Relaxed point defects in BiAlB2O6 (C2)

Each is one defect in a periodic cell, named by the atoms that it adds and removes. Nearby atoms may have rearranged, and its site needn't be the most stable one. Unless it was free, the lattice is the bulk crystal's, which may come from another functional.

One interstitial Al atom (Al9B16Bi8O48, charge +2, atomic moments summing to 0.7 μB), loosely relaxed in r2SCAN:
81
Lattice="-5.7744 -5.4158 -6.4995 -5.7744 5.4158 -6.4995 9.2641 -5.4158 -6.8172" pbc="T T T"
Al 0.75 -4.227 -16.219
O -4.28 -2.533 -15.931
O -0.538 -5.181 -15.611
O 0.919 -8.275 -15.3
O -6.468 -3.095 -15.196
O -2.834 -5.502 -15.147
B -5.28 -2.362 -15.061
O 1.07 -2.986 -15.045
B -1.627 -4.847 -14.891
O 2.077 -1.195 -14.016
O 2.213 -6.889 -13.947
O -5.278 -1.585 -13.923
O -1.666 -3.987 -13.827
Bi 3.073 -10.308 -13.467
Bi -0.422 -7.824 -13.391
Bi -7.699 -2.51 -13.355
Bi 3.607 -5.505 -13.154
Bi -4.084 -5.067 -13.194
Bi -3.965 -0.133 -13.107
Bi -0.192 -2.687 -13.035
O 1.142 -4.246 -12.421
O -6.388 -3.836 -12.399
O -2.608 -1.512 -12.312
O -7.167 0.172 -12.308
O -10.032 -0.526 -12.084
B 0.936 0.644 -11.575
B 4.962 -1.665 -11.539
O 2.163 -0.026 -11.45
B 5.011 -7.83 -11.363
O 2.312 -5.912 -11.287
B 1.207 -5.043 -11.305
B -2.542 -2.287 -11.176
O -1.401 -3.096 -11.132
O -5.284 -0.564 -11.122
B -6.557 -0.037 -11.096
O 3.934 -1.93 -10.739
O -0.054 0.393 -10.724
O 4.175 -7.787 -10.331
O 0.335 -5.111 -10.278
O -3.427 -2.399 -10.172
Al 2.597 -1.076 -10.073
Al -1.295 1.417 -10.098
Al 2.773 -6.882 -9.882
O -7.202 0.197 -9.925
O 4.823 -4.677 -9.767
Al -0.989 -4.142 -9.767
Al -4.81 -1.489 -9.691
O 1.336 -2.136 -9.54
O -2.677 0.547 -9.548
O -2.375 -5.019 -9.24
O -6.093 -2.498 -9.119
B 4.037 -4.721 -8.673
B 0.435 -2.039 -8.564
O 3.1 -5.777 -8.536
O -4.599 -5.447 -8.516
B -3.41 -4.757 -8.441
O -0.574 -3.021 -8.435
B -3.425 0.535 -8.427
B -7.116 -2.212 -8.289
O -4.482 -0.387 -8.349
B -7.152 3.354 -8.279
O 4.01 -3.862 -7.606
O 0.281 -1.056 -7.597
O -3.308 -3.88 -7.321
O -3.25 1.258 -7.278
Bi -1.948 -1.893 -7.014
O 6.703 -3.975 -6.205
O 2.984 -1.193 -6.016
Al -3.018 -4.686 -5.787
O -4.228 -1.634 -5.67
O 4.153 -2.853 -4.905
B 3.038 -1.999 -4.903
O 0.347 -0.16 -4.76
B -0.746 0.715 -4.833
O -3.232 2.877 -4.767
O -3.278 -3.482 -4.5
O -1.788 0.605 -3.997
O 2.159 -2.079 -3.891
Al 0.806 -1.149 -3.365
Al -3.051 1.659 -3.447
O -0.482 -2.123 -2.762

One interstitial Bi atom (Al8B16Bi9O48, charge +2, atomic moments summing to 0.9 μB), loosely relaxed in r2SCAN:
81
Lattice="-5.7744 -5.4158 -6.4995 -5.7744 5.4158 -6.4995 9.2641 -5.4158 -6.8172" pbc="T T T"
Bi -1.38 -4.661 -18.572
O -0.723 -4.841 -16.079
O -4.374 -2.44 -15.969
O 0.786 -8.132 -15.323
O -2.664 -5.779 -15.063
O -6.435 -3.178 -15.064
B -1.605 -4.869 -15.026
B -5.32 -2.322 -15.02
O 1.097 -3.115 -14.939
O 2.008 -6.535 -14.092
O 1.998 -1.2 -14.007
O -1.559 -4.12 -13.894
O -5.333 -1.491 -13.926
Bi 3.497 -5.197 -13.288
Bi -0.436 -7.938 -13.18
Bi -7.722 -2.614 -13.208
Bi -4.027 -5.312 -13.139
Bi -0.315 -2.613 -13.055
Bi -4.017 -0.022 -13.129
O 1.126 -3.979 -12.316
O -2.704 -1.488 -12.33
O -10.036 -1.195 -12.254
B 4.897 -2.148 -11.592
B 1.155 0.588 -11.481
B 5.048 -7.335 -11.39
O 2.288 -5.715 -11.32
B 1.147 -4.898 -11.305
B -6.405 0.521 -11.251
O -1.61 -3.186 -11.199
B -2.719 -2.323 -11.238
O -5.345 -0.39 -11.21
O 2.377 -0.063 -11.247
O 0.138 0.318 -10.651
O 4.037 -7.674 -10.554
O 3.975 -2.223 -10.614
O 0.209 -5.131 -10.364
O -3.661 -2.437 -10.284
O -7.377 0.426 -10.32
Al 6.254 -3.913 -10.143
Al 2.666 -6.79 -9.966
Al 2.643 -1.316 -9.99
Al -1.142 1.235 -9.95
Al -1.125 -4.187 -9.813
Al -4.93 -1.374 -9.793
Al -8.523 1.502 -9.622
O 1.301 -2.277 -9.518
O 5.111 -4.987 -9.44
O -2.477 0.291 -9.401
O -6.297 -2.262 -9.202
O -6.244 3.19 -9.15
O -2.406 -5.103 -9.11
O 3.078 -5.801 -8.553
O -4.648 -5.478 -8.521
B 4.138 -4.891 -8.51
O -0.694 -3.053 -8.512
B 0.411 -2.191 -8.522
B -3.414 0.522 -8.457
B -7.312 -1.92 -8.372
O -4.556 -0.292 -8.443
B -3.425 -4.832 -8.283
B -7.165 3.264 -8.171
O 4.072 -4.014 -7.455
O 0.426 -1.368 -7.417
O -3.392 1.437 -7.444
O -3.373 -4.022 -7.152
Bi -1.834 -2.518 -6.586
O 6.88 -4.015 -6.111
O -0.704 1.303 -5.868
O -0.566 -4.016 -5.806
O 3.082 -1.36 -5.845
O -4.275 -1.12 -5.671
O 4.2 -3.048 -4.752
O -3.365 2.304 -4.826
B 3.095 -2.187 -4.742
O 0.392 -0.365 -4.705
B -0.664 0.549 -4.739
O -3.053 -2.721 -4.445
O 2.203 -2.274 -3.748
O -1.546 0.577 -3.687
Al 0.86 -1.315 -3.277
Bi -0.896 0.752 -1.192

Al in place of one O atom (Al9B16Bi8O47, charge +1), loosely relaxed in r2SCAN:
80
Lattice="-5.7744 -5.4158 -6.4995 -5.7744 5.4158 -6.4995 9.2641 -5.4158 -6.8172" pbc="T T T"
Al 0.507 -4.058 -16.658
O -0.757 -5.092 -16.114
O -4.379 -2.273 -15.689
O 0.882 -2.991 -15.297
O -2.802 -5.766 -15.166
O 1.045 -8.246 -15.108
B -1.639 -4.989 -15.109
O -6.536 -2.816 -14.949
B -5.378 -2.037 -14.832
O 1.938 -1.199 -14.3
O -1.535 -4.252 -13.95
O 2.376 -6.787 -13.857
O -5.409 -1.156 -13.784
Bi -4.041 -5.345 -13.246
Bi -0.26 -2.727 -13.25
Bi -0.203 -7.91 -13.146
Bi -7.702 -2.376 -13.017
Al 3.497 -6.322 -12.587
O 1.279 -4.074 -12.489
O -2.64 -1.361 -12.389
O -6.387 -3.856 -12.341
B 4.744 -2.344 -11.485
O 2.195 -0.389 -11.454
B 4.68 -7.675 -11.409
B 1.21 -4.945 -11.425
B 1.192 0.598 -11.401
O 2.299 -5.861 -11.275
O -1.541 -3.099 -11.306
B -2.608 -2.188 -11.29
B -6.396 0.56 -11.223
O -5.254 -0.24 -11.107
O 0.213 -5.084 -10.54
O 3.901 -2.373 -10.455
O -7.408 0.409 -10.356
O 0.349 0.591 -10.361
O -3.48 -2.238 -10.269
O 4.038 -7.738 -10.213
Al -1.137 -4.172 -9.956
Al 6.443 -3.89 -9.982
Al 2.551 -1.392 -10.027
Al 2.695 -6.734 -9.75
Al -1.01 1.507 -9.837
Al -4.806 -1.273 -9.739
O 1.203 -2.33 -9.516
O -2.454 -5.167 -9.432
O 5.141 -4.884 -9.431
O -2.206 0.403 -9.263
O -6.106 -2.232 -9.156
B -7.357 3.374 -8.579
O -4.516 -5.896 -8.506
O 3.063 -5.56 -8.505
B 4.212 -4.747 -8.473
O -0.765 -3.15 -8.54
B 0.322 -2.252 -8.509
B -3.361 -5.096 -8.442
O -4.358 -0.165 -8.424
B -3.209 0.613 -8.417
B -7.025 -2.11 -8.185
O 4.23 -3.932 -7.37
O 0.348 -1.441 -7.403
O -3.286 1.611 -7.442
O -3.274 -4.361 -7.281
Bi -5.56 1.489 -7.1
Bi -2.021 -2.742 -6.666
Bi 1.841 -5.208 -6.513
O 6.983 -3.963 -5.975
O -4.846 3.546 -5.951
O 3.1 -1.334 -5.942
O -0.588 -4.026 -5.82
B 3.067 -2.179 -4.859
O 0.513 -0.15 -4.768
O -3.456 -3.05 -4.744
O 4.251 -2.925 -4.712
B -0.58 0.726 -4.744
O -3.254 2.523 -4.577
O 2.024 -2.4 -4.031
O -1.461 0.644 -3.741
Al 0.763 -1.34 -3.487
O -0.765 -2.079 -3.146
Bi -0.064 -0.014 -0.1

Al in place of one O atom (Al9B16Bi8O47, charge -1), loosely relaxed in r2SCAN:
80
Lattice="-5.7744 -5.4158 -6.4995 -5.7744 5.4158 -6.4995 9.2641 -5.4158 -6.8172" pbc="T T T"
Al 0.574 -4.026 -16.572
O -0.649 -5.049 -15.93
O -4.363 -2.387 -15.636
O 0.961 -8.385 -15.262
O 0.92 -2.902 -15.243
O -2.784 -5.632 -15.129
B -1.612 -4.873 -15.021
O -6.577 -2.849 -15.029
B -5.407 -2.127 -14.831
O 2.058 -1.174 -14.191
O -1.573 -4.071 -13.901
O 2.341 -7.227 -13.831
O -5.42 -1.256 -13.766
Bi -0.21 -7.927 -13.302
Bi -4.053 -5.192 -13.213
Bi -0.152 -2.648 -13.205
Bi -7.892 -2.471 -13.068
Al 3.476 -6.424 -12.739
O 1.222 -4.158 -12.445
O -2.573 -1.395 -12.438
O -10.17 -1.127 -12.192
B 4.667 -2.288 -11.683
B 4.66 -7.73 -11.433
O 2.183 -6.053 -11.355
B 1.19 -5.039 -11.392
B -2.601 -2.263 -11.369
O 2.209 -0.254 -11.413
B 1.099 0.599 -11.43
O -1.452 -3.057 -11.253
B -6.34 0.548 -11.146
O -5.187 -0.237 -10.991
O -3.613 -2.455 -10.514
O 3.924 -2.264 -10.517
O 0.284 -5.064 -10.399
O 0.23 0.565 -10.411
O -7.345 0.451 -10.276
O 4.014 -7.811 -10.235
Al 6.297 -3.977 -10.155
Al 2.629 -1.275 -10.015
Al -1.049 -4.094 -9.878
Al -1.121 1.523 -9.923
Al 2.649 -6.829 -9.801
Al -4.769 -1.438 -9.718
O 5.005 -4.946 -9.537
O 1.262 -2.198 -9.477
O -2.357 -5.09 -9.354
O -2.366 0.449 -9.433
O -6.154 -2.353 -9.246
O 2.954 -5.601 -8.575
B 4.092 -4.774 -8.573
O -4.482 -5.718 -8.517
O -0.704 -3.035 -8.487
B 0.373 -2.122 -8.48
B -3.329 -4.932 -8.439
B -3.223 0.37 -8.394
B -7.222 3.372 -8.443
B -7.067 -2.331 -8.262
O -4.038 -0.733 -8.287
O 4.124 -3.926 -7.495
O 0.375 -1.295 -7.386
O -3.341 1.357 -7.411
O -3.312 -4.095 -7.349
Bi -5.623 1.529 -6.657
Bi -5.77 -5.22 -6.556
Bi -1.966 -2.675 -6.552
Bi 1.804 -5.287 -6.509
O 6.807 -4.045 -6.059
O 3.113 -1.186 -5.945
O -0.675 1.531 -5.885
O -0.563 -4.093 -5.798
B 3.097 -2.064 -4.891
O 4.244 -2.867 -4.811
O 0.484 -0.128 -4.764
B -0.663 0.684 -4.807
O -3.411 -3.048 -4.686
O -3.295 2.473 -4.719
O 2.097 -2.257 -4.008
O -1.613 0.51 -3.878
Al 0.809 -1.255 -3.434
O -0.642 -2.085 -3.026

B in place of one O atom (Al8B17Bi8O47, charge +3), loosely relaxed in r2SCAN:
80
Lattice="-5.7744 -5.4158 -6.4995 -5.7744 5.4158 -6.4995 9.2641 -5.4158 -6.8172" pbc="T T T"
Al 0.396 -3.632 -16.659
O -0.682 -4.791 -15.983
O 0.864 -2.5 -15.359
O 1.092 -8.414 -14.998
O -2.691 -5.656 -15.034
B -1.608 -4.767 -15.004
O -6.531 -3.031 -14.939
B -5.454 -2.147 -14.911
O 2.036 -0.865 -14.129
O -1.604 -3.968 -13.882
O 2.569 -6.945 -13.795
O -5.41 -1.336 -13.805
Bi -0.289 -2.513 -13.168
Bi -0.374 -8.013 -13.083
Bi -4.025 -5.391 -13.104
Bi -7.828 -2.616 -13.043
O 1.303 -4.146 -12.834
B 3.079 -6.912 -12.535
O -2.576 -1.393 -12.476
O 1.226 -9.202 -12.298
B 1.269 -4.978 -11.766
O 2.343 -6.022 -11.644
B 4.364 -7.689 -11.524
B -2.591 -2.213 -11.366
B 4.93 -2.178 -11.436
O 2.403 -0.156 -11.346
B 1.262 0.668 -11.324
O -1.436 -3.004 -11.249
O -5.538 -0.344 -11.152
B -6.452 0.689 -11.126
O 0.412 -5.018 -10.743
O -3.583 -2.344 -10.475
O 4.079 -2.184 -10.414
O 0.33 0.408 -10.383
O 3.936 -7.653 -10.242
Al -0.939 -4.173 -10.004
Al 2.72 -1.233 -9.964
O -7.247 0.901 -9.985
Al 2.54 -6.678 -9.889
Al 6.411 -4.006 -9.932
Al -4.921 -1.442 -9.922
Al -1.027 1.293 -9.805
O -2.282 -5.132 -9.482
O 1.413 -2.278 -9.529
O 1.193 -7.613 -9.43
O 5.008 -4.884 -9.443
O -6.145 -2.372 -9.168
O -2.264 0.259 -9.145
O -6.108 3.183 -8.966
O -4.534 -0.214 -8.682
O 2.856 -5.493 -8.637
O -0.534 -3.2 -8.555
O -4.356 -5.707 -8.479
B -3.199 -4.922 -8.508
B 4.074 -4.778 -8.503
B 0.524 -2.258 -8.542
B -3.367 0.558 -8.475
B -7.273 3.69 -8.335
B -6.982 -2.33 -8.138
Bi -6.05 1.19 -7.88
O -3.153 -4.052 -7.455
O -3.636 1.548 -7.538
O 0.461 -1.462 -7.421
O 4.132 -4.117 -7.299
Bi -1.844 -2.554 -6.797
Bi 1.763 -5.324 -6.595
Bi -5.568 -5.218 -6.445
O -0.854 1.174 -5.856
O 3.081 -1.449 -5.828
O -4.452 3.912 -5.829
O -0.711 -3.936 -5.724
O -3.657 -2.888 -4.893
B 3.072 -2.312 -4.758
O 4.217 -3.12 -4.684
O 0.392 -0.416 -4.7
B -0.743 0.421 -4.713
O -3.183 2.441 -4.537
O 2.092 -2.496 -3.849
O -1.587 0.344 -3.661
Al 0.95 -1.329 -3.305
